Relaxed structures from a DFT study of an interstitial O2 molecule in amorphous In-Ga oxide (In:Ga = 1:1)

They can include metastable forms and reference structures, such as a clean host or a free molecule. Learned potentials proposed many of the starting structures, and made any amorphous part.

A periodic cell (Ga36In36O110, charge -2), relaxed in HSE06:
182
Lattice="13.1988 0 0 0 13.1988 0 0 0 13.1988" pbc="T T T"
O 0.165 4.008 0.139
In 7.162 7.691 0.103
Ga 7.478 12.279 0.089
In 12.366 9.659 0.168
In 4.892 10.042 0.218
Ga 10.544 12.998 0.336
Ga 6.038 1.658 0.481
O 9.156 7.039 0.465
Ga 5.242 4.918 0.62
O 3.002 9.087 0.586
O 2.123 6.253 0.737
O 11.84 11.753 0.812
O 1.551 11.894 1.032
O 3.482 2.789 1.11
In 8.851 3.017 1.245
O 12.876 1.187 1.259
O 6.168 6.391 1.333
O 6.657 9.341 1.313
O 2.412 3.696 1.438
O 9.934 1.054 1.585
O 10.798 3.657 1.639
O 5.006 0.655 1.702
In 12.471 4.911 1.689
O 4.094 11.089 1.742
Ga 0.003 12.612 1.704
O 12.037 6.873 1.842
Ga 10.255 7.488 1.83
O 10.767 9.261 1.832
O 0.568 9.356 1.755
Ga 2.345 10.296 1.867
O 7.278 12.198 1.906
O 7.243 1.995 2.071
Ga 11.631 2.142 2.282
O 4.713 4.775 2.397
Ga 3.995 1.837 2.622
In 2.875 5.774 2.633
Ga 0.022 7.966 2.848
O 8.153 4.302 2.852
In 5.411 12.098 2.941
O 12.976 3.474 3.122
Ga 6.922 9.168 3.079
In 8.38 0.326 3.167
Ga 5.789 6.183 3.222
O 2.385 1.501 3.44
O 1.039 6.571 3.486
O 9.783 6.844 3.49
O 4.205 7.19 3.528
O 12.982 12.286 3.477
Ga 6.826 3.127 3.631
In 10.615 10.271 3.612
O 2.4 10.1 3.729
O 9.982 12.252 3.688
Ga 1.39 3.008 3.787
O 6.993 7.5 3.835
O 11.307 1.528 3.924
O 5.08 2.479 3.982
Ga 9.295 5.133 3.976
O 8.563 9.68 4.078
O 5.711 10.134 4.066
O 12.523 8.974 4.237
O 2.506 4.4 4.257
O 4.322 12.923 4.519
Ga 11.508 12.963 4.499
O 8.012 1.945 4.559
In 0.656 10.76 4.647
O 7.012 12.523 4.646
O 6.135 4.779 4.662
In 3.993 8.925 4.691
O 10.547 4.25 4.966
In 8.686 7.772 5.149
In 2.63 0.652 5.37
In 4.278 3.774 5.444
O 11.63 11.007 5.417
O 0.867 2.263 5.495
In 12.005 2.706 5.497
In 1.392 6.144 5.529
O 8.511 5.773 5.67
In 7.59 10.779 5.668
O 2.494 7.963 5.769
O 1.409 12.347 5.916
Ga 5.581 12.988 5.868
O 11.651 0.444 6.176
O 0.006 4.656 6.326
Ga 7.761 1.874 6.376
O 10.219 8.332 6.428
In 12.121 8.975 6.418
Ga 6.858 5.169 6.486
O 3.296 2.196 6.646
Ga 9.754 4.368 6.65
O 4.871 9.51 6.647
O 6.042 1.346 6.718
O 2.899 5.049 6.681
O 5.468 6.716 6.656
O 0.749 10.006 6.694
O 7.626 8.859 6.776
O 8.102 3.589 6.855
O 0.197 7.365 7.022
O 9.128 11.288 7.139
O 4.042 12.686 7.149
O 5.435 4.138 7.197
O 6.403 11.696 7.179
O 10.974 3.029 7.286
In 1.573 3.358 7.262
In 11.099 12.066 7.324
Ga 1.893 8.645 7.397
Ga 5.989 8.272 7.455
Ga 1.565 11.533 7.519
O 8.774 0.89 7.556
Ga 4.057 6.061 7.686
Ga 4.662 11.008 7.774
O 10.323 5.518 7.989
In 12.408 5.736 7.991
In 9.378 9.343 8.113
O 2.877 10.355 8.094
O 11.502 10.151 8.243
In 4.559 1.265 8.29
Ga 10.214 1.788 8.353
O 7.264 5.582 8.364
O 2.94 7.417 8.376
In 7.86 12.423 8.61
O 1.048 4.807 8.815
O 11.285 0.373 8.862
O 1.184 2.154 9.033
Ga 5.838 4.215 9.023
Ga 8.861 6.104 9.011
O 0.774 12.136 9.046
O 5.891 8.188 9.288
O 4.567 5.556 9.412
O 1.132 9.056 9.411
O 4.454 2.946 9.454
O 9.402 7.788 9.48
O 6.288 0.376 9.613
O 8.263 10.524 9.622
O 4.945 10.804 9.672
O 3.334 0.304 9.761
Ga 1.519 0.512 9.814
O 12.609 6.767 9.83
In 1.54 6.878 9.779
O 9.611 2.503 9.944
In 12.763 10.367 9.983
In 2.964 9.839 10.221
Ga 0.889 3.658 10.251
O 6.867 3.453 10.391
O 8.899 13.068 10.369
Ga 10.732 0.059 10.574
In 6.6 9.673 10.572
O 8.995 5.447 10.746
O 11.185 11.489 10.732
In 7.77 1.578 10.756
O 12.412 3.149 10.872
In 4.942 6.937 10.851
In 4.836 12.665 10.997
In 10.511 3.935 11.208
O 2.951 7.842 11.19
O 1.21 5.477 11.367
In 9.541 10.454 11.423
In 4.065 2.922 11.472
O 1.01 0.315 11.622
In 9.806 7.316 11.623
O 1.959 3.004 11.671
Ga 12.787 6.389 11.666
O 3.235 11.29 11.736
Ga 7.498 4.524 11.753
O 8.189 8.869 11.815
O 6.549 6.079 11.912
O 11.035 9.019 11.863
O 0.489 10.538 11.871
O 5.468 8.61 12.038
O 11.204 0.877 12.155
O 4.88 1.218 12.186
O 11.21 5.731 12.167
O 6.189 11.403 12.234
O 3.941 4.83 12.425
Ga 1.59 11.904 12.368
In 13.173 2.001 12.517
O 8.889 3.492 12.472
O 0.273 7.858 12.528
O 7.471 0.865 12.749
Ga 1.986 4.587 12.946
Ga 2.063 7.798 12.934
O 9.222 11.796 12.988
O 6.292 3.526 13.187
